Relaxed surfaces of Ca2C3 (Pa-3)

Miller indices refer to the conventional cell with roughly a = 6.8 Å. A slab's termination, or an adsorbate's site, needn't be the most stable one. Unless it was free, the lattice is the bulk crystal's, which may come from another functional.

A (111) slab (36 C and 24 Ca atoms), relaxed in r2SCAN:
60
Lattice="9.7883 0 0 4.8941 8.4769 0 0 0 25.6703" pbc="T T F"
C 0 0 7.484
Ca 10.373 2.393 7.72
Ca 6.674 6.774 7.72
Ca 12.318 7.787 7.72
C 8.453 3.633 8.437
C 12.204 5.504 8.437
C 8.708 7.817 8.437
Ca 4.894 2.826 8.638
C 0 0 8.814
C 4.89 0 8.815
C 2.449 4.243 8.815
C 7.344 4.235 8.815
Ca 9.788 5.651 9.091
C 5.978 0.662 9.243
C 2.479 2.969 9.243
C 6.226 4.846 9.243
Ca 2.472 0.7 10.128
Ca 7.946 1.791 10.128
Ca 4.264 5.986 10.128
C 0 0 10.151
C 9.788 5.651 11.509
Ca 11.599 3.878 11.553
Ca 7.347 4.97 11.553
Ca 10.419 8.106 11.553
C 3.541 0.785 12.415
C 7.338 2.674 12.415
C 3.803 5.018 12.415
Ca 0 0 12.597
C 2.447 1.413 12.835
C 7.341 1.413 12.835
C 4.894 5.651 12.835
C 9.788 5.651 12.835
Ca 4.894 2.826 13.074
C 7.345 0.151 13.255
C 1.353 2.041 13.255
C 5.985 6.285 13.255
Ca 9.158 3.196 14.117
Ca 12.23 6.333 14.117
Ca 7.977 7.425 14.117
C 9.788 5.651 14.162
Ca 6.736 1.035 15.542
Ca 2.422 2.126 15.542
C 4.894 2.826 15.519
Ca 5.524 5.317 15.542
C 8.704 2.163 16.428
C 13.351 6.457 16.428
C 7.31 8.334 16.428
Ca 9.788 5.651 16.58
C 4.894 2.826 16.856
C 9.793 2.826 16.856
C 7.339 7.06 16.856
C 12.233 7.068 16.856
Ca 0 0 17.032
C 10.868 3.485 17.233
C 7.373 5.799 17.233
C 11.124 7.67 17.233
Ca 4.31 0.433 17.95
Ca 7.259 3.516 17.95
Ca 3.114 4.528 17.95
C 4.894 2.826 18.186

A (100) slab (24 C and 16 Ca atoms), relaxed in r2SCAN with the first 16 atoms held:
40
Lattice="6.9213 0 0 0 6.9213 0 0 0 27.9638" pbc="T T F"
C 4.228 2.693 11.484
C 6.154 6.154 11.484
C 0 0 12.252
C 3.461 3.461 12.252
C 0.767 0.767 13.019
C 2.693 4.228 13.019
Ca 5.64 2.18 13.532
Ca 4.742 5.64 13.532
Ca 2.18 2.18 14.431
Ca 1.281 5.64 14.431
C 4.228 0.767 14.945
C 6.154 4.228 14.945
C 3.461 0 15.712
C 0 3.461 15.712
C 0.767 2.693 16.48
C 2.693 6.154 16.48
Ca 3.3 2.644 8.277
Ca 0.16 6.104 8.277
C 4.249 0.307 8.687
C 6.133 3.768 8.687
C 0.174 2.876 8.78
C 3.287 6.337 8.78
C 1.069 1.944 9.138
C 2.392 5.404 9.138
Ca 5.759 1.399 10.227
Ca 4.623 4.859 10.227
Ca 2.322 0.685 10.822
Ca 1.139 4.146 10.822
Ca 5.783 0.685 17.142
Ca 4.599 4.146 17.142
Ca 2.298 1.399 17.737
Ca 1.162 4.859 17.737
C 4.529 1.944 18.826
C 5.853 5.404 18.826
C 3.634 2.876 19.184
C 6.748 6.337 19.184
C 0.789 0.307 19.277
C 2.672 3.768 19.277
Ca 6.761 2.644 19.686
Ca 3.621 6.104 19.686

A (221) slab (60 C and 40 Ca atoms), relaxed in r2SCAN with the first 40 atoms held:
100
Lattice="9.7883 0 0 4.8941 14.6824 0 0 0 27.4483" pbc="T T F"
C 3.809 2.539 11.482
C 4.894 3.263 11.738
C 9.788 3.263 11.738
C 5.979 3.986 11.994
C 7.341 0.27 12.124
Ca 10.424 11.812 12.165
Ca 7.977 5.318 12.465
C 8.426 13.143 12.636
Ca 4.894 0.604 12.719
Ca 2.447 4.259 12.764
C 9.788 9.427 12.766
C 7.341 13.867 12.892
C 12.235 13.867 12.892
C 9.788 3.624 13.017
Ca 7.341 8.792 13.019
Ca 4.894 12.447 13.064
C 6.256 14.59 13.147
Ca 11.6 7.733 13.319
Ca 9.153 1.239 13.618
C 12.235 12.781 13.659
C 3.809 9.065 13.789
C 4.894 9.788 14.045
C 9.788 9.788 14.045
C 5.979 10.512 14.301
C 7.341 6.795 14.431
Ca 5.53 3.655 14.472
Ca 7.977 11.843 14.772
C 3.532 4.986 14.943
Ca 4.894 7.129 15.026
C 4.894 1.27 15.073
Ca 12.235 10.784 15.071
C 2.447 5.71 15.199
C 7.341 5.71 15.199
Ca 2.447 0.636 15.326
C 9.788 10.15 15.324
Ca 9.788 4.29 15.371
C 11.15 6.433 15.454
Ca 11.6 14.259 15.626
Ca 9.153 7.765 15.925
C 7.341 4.625 15.966
C 2.1 1.943 7.789
Ca 5.568 13.386 7.763
Ca 9.56 2.167 8.137
C 13.402 14.677 8.147
C 4.972 10.987 8.175
C 2.35 0.781 8.335
C 7.381 0.659 8.355
Ca 9.925 13.848 8.389
Ca 12.401 10.391 8.501
C 6.267 1.332 8.627
Ca 6.736 9.405 8.79
Ca 4.183 2.4 8.982
C 7.551 14.329 9.015
C 8.75 10.623 9.172
C 9.845 11.311 9.406
C 4.96 11.377 9.446
C 10.954 12.018 9.681
C 12.259 8.399 9.839
Ca 10.433 5.317 10.018
Ca 12.861 13.43 10.224
C 9.738 2.945 10.445
C 8.487 6.664 10.363
Ca 9.843 8.782 10.444
Ca 7.426 12.398 10.463
C 2.487 7.314 10.577
C 7.381 7.343 10.582
Ca 7.311 2.224 10.73
C 4.952 11.78 10.72
C 6.267 8.05 10.839
Ca 1.777 1.169 10.922
Ca 4.919 5.999 10.91
Ca 4.294 9.407 11.339
C 2.496 6.217 11.359
C 8.727 0.892 16.115
C 4.925 1.63 16.359
C 9.803 1.654 16.372
C 1.078 2.404 16.586
C 7.355 13.409 16.718
Ca 5.567 10.153 16.886
Ca 3.155 3.535 16.958
Ca 7.318 2.553 17.237
C 13.37 11.552 17.249
C 4.745 7.7 17.327
Ca 4.936 13.629 17.258
C 7.381 12.343 17.535
C 12.261 12.262 17.508
C 4.95 1.988 17.643
Ca 12.119 7.362 17.592
Ca 9.783 10.846 17.631
C 11.159 12.948 17.743
Ca 6.715 6.363 17.849
Ca 9.215 14.292 18.122
C 7.426 11.301 18.327
C 8.613 7.686 18.355
C 4.899 8.259 18.558
C 9.746 8.32 18.646
C 10.857 9.006 18.892
Ca 12.87 10.248 19.317
C 5.094 8.896 19.677
Ca 7.445 9.376 19.733

A (110) slab (36 C and 24 Ca atoms), relaxed in r2SCAN with the first 22 atoms held:
60
Lattice="6.9213 0 0 0 9.7883 0 0 0 29.4258" pbc="T T F"
C 0.767 0 12.128
C 4.228 2.447 12.404
Ca 4.742 4.894 12.854
Ca 5.64 0.636 13.489
C 3.461 2.447 13.489
Ca 1.281 4.259 13.489
C 2.693 6.256 13.489
C 3.461 7.341 13.489
C 4.228 8.426 13.489
Ca 2.18 0 14.125
C 2.693 2.447 14.575
C 6.154 4.894 14.851
Ca 5.64 7.341 15.301
C 0 0 15.936
C 6.154 1.085 15.936
Ca 4.742 3.083 15.936
C 0 4.894 15.936
Ca 2.18 6.706 15.936
C 0.767 8.703 15.936
Ca 1.281 2.447 16.572
C 0.767 4.894 17.022
C 4.228 7.341 17.298
C 4.373 7.766 7.79
Ca 4.892 0.295 7.919
C 4.33 3.577 8.617
Ca 5.419 5.697 8.635
C 3.59 2.477 8.673
C 3.484 7.425 8.682
C 2.887 1.356 8.778
Ca 1.569 9.167 8.757
Ca 2.253 4.724 9.27
C 2.623 7.126 9.686
C 6.326 0.096 9.845
Ca 5.647 2.482 10.43
Ca 4.72 8.079 10.93
C 0.076 0.042 10.992
C 0.751 3.875 11.029
C 6.876 4.948 11.007
C 6.089 6.013 11.01
Ca 2.157 1.85 11.107
Ca 1.268 7.285 11.675
Ca 4.728 0.056 17.751
Ca 5.618 5.491 18.319
C 2.629 1.328 18.416
C 3.416 2.393 18.418
C 4.212 3.466 18.396
C 3.537 7.299 18.434
Ca 1.26 9.051 18.496
Ca 2.186 4.859 18.996
C 2.865 7.245 19.58
C 6.084 0.215 19.74
Ca 5.713 2.617 20.156
C 6.348 5.985 20.648
Ca 5.029 7.962 20.668
C 0.024 9.704 20.744
Ca 1.958 1.644 20.791
C 0.87 3.764 20.808
C 0.129 4.864 20.753
Ca 1.431 7.046 21.507
C 0.912 9.364 21.636
